Relaxed crystal structures

CaHfNi2Sb2 (I-42d), relaxed in r2SCAN:
{"group": "I-42d", "cell": {"a": 6.202, "c": 12.418}, "sites": [["Ca", "4a", 0, 0, 0], ["Hf", "4b", 0, 0, 0.5], ["Ni", "8d", 0.2774, 0.25, 0.125], ["Sb", "8c", 0, 0, 0.2497]]}

CaHfNi2Sb2 (P-4m2), relaxed in r2SCAN:
{"group": "P-4m2", "cell": {"a": 4.396, "c": 6.181}, "sites": [["Ca", "1a", 0, 0, 0], ["Hf", "1c", 0.5, 0.5, 0.5], ["Ni", "2g", 0, 0.5, 0.2769], ["Sb", "1b", 0.5, 0.5, 0], ["Sb", "1d", 0, 0, 0.5]]}

CaHfNi2BiSb (P-4m2), relaxed in r2SCAN:
{"group": "P-4m2", "cell": {"a": 4.435, "c": 6.264}, "sites": [["Ca", "1a", 0, 0, 0], ["Hf", "1c", 0.5, 0.5, 0.5], ["Ni", "2g", 0, 0.5, 0.2849], ["Bi", "1b", 0.5, 0.5, 0], ["Sb", "1d", 0, 0, 0.5]]}

Ca2HfSnO6 (R3), relaxed in r2SCAN:
{"group": "R3", "cell": {"a": 5.528, "c": 15.248}, "sites": [["Ca", "3a", 0, 0, 0.362], ["Ca", "3a", 0, 0, 0.6378], ["Hf", "3a", 0, 0, 0.1514], ["Sn", "3a", 0, 0, 0.8476], ["O", "9b", 0.3138, 0.039, 0.2438], ["O", "9b", 0.689, 0.9663, 0.7579]]}

CaCdHf2O6 (R3), relaxed in r2SCAN:
{"group": "R3", "cell": {"a": 5.524, "c": 15.131}, "sites": [["Ca", "3a", 0, 0, 0.362], ["Cd", "3a", 0, 0, 0.6371], ["Hf", "3a", 0, 0, 0.1508], ["Hf", "3a", 0, 0, 0.8498], ["O", "9b", 0.3123, 0.0301, 0.244], ["O", "9b", 0.6867, 0.9627, 0.7579]]}
